Relaxed crystal structures

YMn4Al8 (I4/mmm), relaxed in PBE:
{"group": "I4/mmm", "cell": {"a": 8.834, "c": 5.028}, "sites": [["Y", "2a", 0, 0, 0], ["Mn", "8f", 0.25, 0.25, 0.25], ["Al", "8i", 0.34, 0, 0], ["Al", "8j", 0.2799, 0.5, 0]]}

MnCo4Al8 (I4/mmm), relaxed in r2SCAN:
{"group": "I4/mmm", "cell": {"a": 8.295, "c": 5.065}, "sites": [["Mn", "2a", 0, 0, 0], ["Co", "8f", 0.25, 0.25, 0.25], ["Al", "8i", 0.3268, 0, 0], ["Al", "8j", 0.277, 0.5, 0]]}
